Relaxed structures: SrPd2Ga

In SrPd2Ga, one Ga atom in 9 (site 2 of 2) was replaced by Li or Zn. All runs used one cell of 36 atoms, in which the atoms and the lattice relaxed.

SrPd2Ga (C2/m), relaxed in r2SCAN:
{"group": "C2/m", "cell": {"a": 9.9, "b": 5.715, "c": 8.86, "beta": 111.77}, "sites": [["Ga", "2d", 0, 0.5, 0.5], ["Ga", "4i", 0.1686, 0.5, 0.0051], ["Pd", "4i", 0.0785, 0.5, 0.2391], ["Pd", "8j", 0.1694, 0.2522, 0.761], ["Sr", "2a", 0, 0, 0], ["Sr", "4i", 0.1394, 0, 0.4181]]}

SrPd2Ga (C2/m), relaxed in PBEsol:
{"group": "C2/m", "cell": {"a": 9.794, "b": 5.653, "c": 8.804, "beta": 111.68}, "sites": [["Ga", "2d", 0, 0.5, 0.5], ["Ga", "4i", 0.1684, 0.5, 0.0039], ["Pd", "4i", 0.0793, 0.5, 0.2403], ["Pd", "8j", 0.1691, 0.2515, 0.7595], ["Sr", "2a", 0, 0, 0], ["Sr", "4i", 0.1391, 0, 0.4172]]}

Li substituting for Ga (site 2 of 2) in SrPd2Ga (C2/m), 1 in 9, relaxed in r2SCAN:
36
Lattice="2.8502 -1.6456 -8.2154 -8.5643 -4.9455 -0.003 -8.5636 4.9442 -0.006" pbc="T T T"
Ga -11.418 -0.08 -8.19
Ga -5.641 0.039 -8.187
Ga -0.067 0.039 -8.176
Li -2.863 1.653 -8.199
Pd -7.136 -4.103 -6.274
Pd -4.294 -4.118 -6.279
Pd -5.701 -1.652 -6.278
Pd -0.016 -1.658 -6.271
Pd -9.984 0.818 -6.281
Pd -7.145 0.832 -6.282
Pd -11.419 -1.661 -6.166
Pd -4.272 0.83 -6.163
Pd -1.444 0.833 -6.165
Sr -2.859 -1.661 -4.768
Sr -8.556 -1.639 -4.771
Sr -5.722 3.303 -4.815
Ga -5.713 -3.288 -4.132
Ga -8.573 1.646 -4.135
Ga -2.848 1.645 -4.081
Sr -11.423 -0.001 -3.439
Sr -5.711 0.003 -3.436
Sr 0.001 -0.001 -3.447
Pd -10.011 -2.481 -1.958
Pd -7.123 -2.489 -1.963
Pd -4.302 -2.49 -1.963
Pd -14.279 -0.015 -2.031
Pd -8.559 0.025 -1.966
Pd -2.858 0.021 -1.955
Pd -9.971 2.467 -1.966
Pd -7.127 2.483 -2.028
Pd -4.296 2.481 -2.016
Ga -8.567 -1.643 -0.056
Ga -2.861 -1.649 -0.053
Sr -11.417 -0.005 -0.006
Sr -5.705 0 -0.003
Sr -0.004 0.002 -0.02

Li substituting for Ga (site 2 of 2) in SrPd2Ga (C2/m), 1 in 9, relaxed in PBEsol:
36
Lattice="2.821 -1.6287 -8.1679 -8.4733 -4.8937 -0.0021 -8.4719 4.8913 -0.0041" pbc="T T T"
Ga -11.297 -0.07 -8.149
Ga -5.59 0.033 -8.147
Ga -0.058 0.033 -8.138
Li -2.83 1.634 -8.149
Pd -7.062 -4.065 -6.222
Pd -4.244 -4.076 -6.227
Pd -5.642 -1.632 -6.227
Pd -0.012 -1.637 -6.22
Pd -9.881 0.809 -6.23
Pd -7.066 0.82 -6.229
Pd -11.297 -1.641 -6.128
Pd -4.229 0.819 -6.126
Pd -1.423 0.822 -6.128
Sr -8.465 -1.624 -4.752
Sr -5.658 3.267 -4.787
Sr -2.828 -1.642 -4.75
Ga -5.65 -3.253 -4.103
Ga -8.481 1.626 -4.105
Ga -2.817 1.627 -4.06
Sr -11.3 -0.001 -3.411
Sr -5.65 0.002 -3.409
Sr 0.002 -0.001 -3.417
Pd -9.899 -2.454 -1.958
Pd -7.05 -2.459 -1.963
Pd -4.251 -2.461 -1.962
Pd -14.126 -0.02 -2.021
Pd -8.468 0.018 -1.965
Pd -2.826 0.015 -1.956
Pd -9.869 2.442 -1.965
Pd -7.047 2.458 -2.019
Pd -4.253 2.456 -2.009
Ga -8.476 -1.628 -0.044
Ga -2.829 -1.631 -0.042
Sr -11.301 -0.007 -0.005
Sr -5.645 0.005 -0.002
Sr 0.002 -0.001 -0.017

Li substituting for Ga (site 2 of 2) in SrPd2Ga (C2/m), 1 in 9, relaxed in HSE06:
36
Lattice="2.8654 -1.6543 -8.2029 -8.6151 -4.9738 -0.0044 -8.6153 4.974 -0.0088" pbc="T T T"
Ga -11.487 -0.05 -8.178
Ga -5.7 0.025 -8.173
Ga -0.046 0.026 -8.16
Li -2.88 1.663 -8.188
Pd -7.176 -4.124 -6.257
Pd -4.325 -4.14 -6.266
Pd -5.737 -1.665 -6.267
Pd -0.016 -1.671 -6.253
Pd -10.042 0.827 -6.272
Pd -7.193 0.842 -6.27
Pd -11.49 -1.665 -6.158
Pd -4.303 0.835 -6.154
Pd -1.451 0.838 -6.159
Sr -2.878 -1.67 -4.767
Sr -8.608 -1.647 -4.771
Sr -5.758 3.324 -4.804
Ga -5.748 -3.302 -4.125
Ga -8.629 1.655 -4.129
Ga -2.863 1.653 -4.082
Sr -11.493 -0.001 -3.435
Sr -5.745 0.006 -3.43
Sr 0 0 -3.439
Pd -10.072 -2.497 -1.967
Pd -7.165 -2.503 -1.966
Pd -4.33 -2.503 -1.968
Pd -14.365 -0.008 -2.028
Pd -8.613 0.028 -1.972
Pd -2.874 0.024 -1.962
Pd -10.03 2.482 -1.97
Pd -7.175 2.497 -2.023
Pd -4.316 2.492 -2.013
Ga -8.622 -1.653 -0.064
Ga -2.88 -1.655 -0.06
Sr -11.497 -0.011 -0.011
Sr -5.739 0.014 -0.006
Sr -8.608 4.97 -0.027

Zn substituting for Ga (site 2 of 2) in SrPd2Ga (C2/m), 1 in 9, relaxed in r2SCAN:
36
Lattice="2.8517 -1.6464 -8.2225 -8.5673 -4.9468 -0.0028 -8.5669 4.9461 -0.0055" pbc="T T T"
Ga -11.424 -0.016 -8.189
Ga -5.699 0.009 -8.186
Ga -0.016 0.009 -8.182
Pd -7.131 -4.112 -6.266
Pd -4.297 -4.114 -6.266
Pd -5.712 -1.66 -6.266
Pd -0.005 -1.661 -6.263
Pd -9.986 0.83 -6.268
Pd -7.153 0.831 -6.269
Pd -11.424 -1.66 -6.231
Pd -4.275 0.831 -6.228
Pd -1.442 0.833 -6.227
Sr -2.858 -1.652 -4.782
Sr -8.566 -1.646 -4.785
Sr -5.717 3.301 -4.802
Ga -5.712 -3.293 -4.121
Ga -8.571 1.647 -4.123
Ga -2.854 1.648 -4.102
Sr -11.424 0.001 -3.443
Sr -5.713 0 -3.44
Sr 0 0 -3.442
Pd -10.009 -2.482 -1.966
Pd -7.128 -2.481 -1.967
Pd -4.3 -2.482 -1.965
Pd -14.282 0.007 -1.998
Pd -8.568 0.018 -1.968
Pd -2.856 0.016 -1.964
Pd -9.982 2.467 -1.97
Pd -7.147 2.472 -1.996
Pd -4.28 2.471 -1.992
Ga -8.57 -1.646 -0.048
Ga -2.86 -1.648 -0.045
Sr -11.441 -0.012 -0.006
Sr -5.711 0.021 -0.003
Zn -5.712 3.298 -0.029
Sr -8.55 4.936 -0.013

Zn substituting for Ga (site 2 of 2) in SrPd2Ga (C2/m), 1 in 9, relaxed in PBEsol:
36
Lattice="2.8213 -1.6289 -8.18 -8.4745 -4.8943 -0.0021 -8.4731 4.892 -0.0042" pbc="T T T"
Ga -11.299 -0.017 -8.155
Ga -5.636 0.008 -8.153
Ga -0.015 0.009 -8.149
Pd -7.057 -4.071 -6.221
Pd -4.246 -4.072 -6.221
Pd -11.3 -1.639 -6.188
Pd -5.65 -1.638 -6.221
Pd -0.004 -1.639 -6.219
Pd -9.881 0.818 -6.223
Pd -7.071 0.819 -6.223
Pd -4.232 0.819 -6.185
Pd -1.422 0.821 -6.184
Sr -8.473 -1.63 -4.767
Sr -2.827 -1.634 -4.765
Sr -5.654 3.264 -4.783
Ga -5.65 -3.258 -4.098
Ga -8.478 1.628 -4.1
Ga -2.823 1.63 -4.081
Sr -11.299 0 -3.416
Sr -5.651 -0.001 -3.414
Sr 0.001 -0.001 -3.415
Pd -9.896 -2.454 -1.967
Pd -7.054 -2.453 -1.968
Pd -4.249 -2.453 -1.966
Pd -14.125 0.001 -1.997
Pd -8.474 0.012 -1.968
Pd -2.824 0.011 -1.964
Pd -9.877 2.441 -1.97
Pd -7.065 2.446 -1.995
Pd -4.236 2.446 -1.993
Ga -8.476 -1.63 -0.037
Ga -2.828 -1.63 -0.035
Sr -11.317 -0.013 -0.005
Sr -5.649 0.021 -0.002
Zn -5.65 3.262 -0.021
Sr -8.455 4.881 -0.01

Zn substituting for Ga (site 2 of 2) in SrPd2Ga (C2/m), 1 in 9, relaxed in HSE06:
36
Lattice="2.8669 -1.6552 -8.2111 -8.6189 -4.9739 -0.0046 -8.6208 4.9772 -0.0092" pbc="T T T"
Ga -11.495 -0.01 -8.178
Ga -5.737 0.009 -8.173
Ga -0.018 0.01 -8.166
Pd -7.174 -4.131 -6.257
Pd -4.327 -4.136 -6.258
Pd -5.748 -1.67 -6.257
Pd -0.007 -1.673 -6.253
Pd -10.046 0.839 -6.262
Pd -7.201 0.841 -6.262
Pd -11.495 -1.664 -6.213
Pd -4.304 0.836 -6.208
Pd -1.452 0.838 -6.208
Sr -8.619 -1.652 -4.783
Sr -2.877 -1.661 -4.778
Sr -5.755 3.323 -4.802
Ga -5.747 -3.308 -4.12
Ga -8.628 1.657 -4.124
Ga -2.872 1.658 -4.096
Sr -11.496 0.004 -3.439
Sr -5.75 0.002 -3.434
Sr -0.001 0 -3.437
Pd -10.073 -2.495 -1.969
Pd -7.17 -2.496 -1.968
Pd -4.33 -2.496 -1.967
Pd -14.372 0.017 -2.012
Pd -8.622 0.024 -1.972
Pd -2.874 0.02 -1.965
Pd -10.042 2.484 -1.972
Pd -7.199 2.487 -2.008
Pd -4.302 2.484 -2.002
Ga -8.623 -1.652 -0.056
Ga -2.879 -1.657 -0.051
Sr -11.509 -0.008 -0.009
Sr -5.745 0.02 -0.005
Zn -5.748 3.319 -0.036
Sr -8.607 4.969 -0.019
